Relaxed crystal structures

Ba2InSbTe5 (Pnma), relaxed in r2SCAN:
{"group": "Pnma", "cell": {"a": 14.062, "b": 4.616, "c": 20.589}, "sites": [["Ba", "4c", 0.05, 0.25, 0.1335], ["Ba", "4c", 0.4267, 0.25, 0.1253], ["In", "4c", 0.322, 0.25, 0.819], ["Sb", "4c", 0.2686, 0.25, 0.4664], ["Te", "4c", 0.0928, 0.25, 0.9638], ["Te", "4c", 0.2596, 0.25, 0.605], ["Te", "4c", 0.2902, 0.25, 0.2954], ["Te", "4c", 0.3957, 0.25, 0.9484], ["Te", "4c", 0.4964, 0.25, 0.756]]}

Ba2InSbTe5 (Pnma), relaxed in r2SCAN:
{"group": "Pnma", "cell": {"a": 13.928, "b": 9.691, "c": 10.224}, "sites": [["Ba", "8d", 0.1747, -0.0056, 0.3708], ["In", "4c", 0.1005, 0.25, 0.6639], ["Sb", "4c", 0.0347, 0.25, 0.014], ["Te", "8d", 0.0603, 0.0268, 0.8296], ["Te", "4c", 0.2931, 0.25, 0.6043], ["Te", "4c", 0.9884, 0.25, 0.445], ["Te", "4c", 0.2222, 0.25, 0.114]]}

Ba2InSbTe5 (Pnma), relaxed in r2SCANh:
{"group": "Pnma", "cell": {"a": 14.046, "b": 4.607, "c": 20.565}, "sites": [["Ba", "4c", 0.0495, 0.25, 0.1336], ["Ba", "4c", 0.427, 0.25, 0.1252], ["In", "4c", 0.3215, 0.25, 0.8193], ["Sb", "4c", 0.2687, 0.25, 0.4668], ["Te", "4c", 0.0932, 0.25, 0.964], ["Te", "4c", 0.2598, 0.25, 0.6047], ["Te", "4c", 0.29, 0.25, 0.2952], ["Te", "4c", 0.3951, 0.25, 0.9483], ["Te", "4c", 0.4954, 0.25, 0.7563]]}

Sc4PtTe (P21/m), relaxed in r2SCAN:
{"group": "P2_1/m", "cell": {"a": 7.548, "b": 3.961, "c": 8.794, "beta": 88.1}, "sites": [["Sc", "2e", 0.5463, 0.25, 0.6792], ["Sc", "2e", 0.0172, 0.25, 0.8435], ["Sc", "2e", 0.6443, 0.25, 0.054], ["Sc", "2e", 0.1321, 0.25, 0.411], ["Pt", "2e", 0.2491, 0.25, 0.1221], ["Te", "2e", 0.7438, 0.25, 0.3703]]}

Y4PtTe (P21/m), relaxed in r2SCAN:
{"group": "P2_1/m", "cell": {"a": 8.52, "b": 3.883, "c": 10.227, "beta": 93.41}, "sites": [["Y", "2e", 0.5115, 0.25, 0.6995], ["Y", "2e", -0.0192, 0.25, 0.8342], ["Y", "2e", 0.6627, 0.25, 0.0288], ["Y", "2e", 0.161, 0.25, 0.4361], ["Pt", "2e", 0.2817, 0.25, 0.1718], ["Te", "2e", 0.7957, 0.25, 0.3223]]}
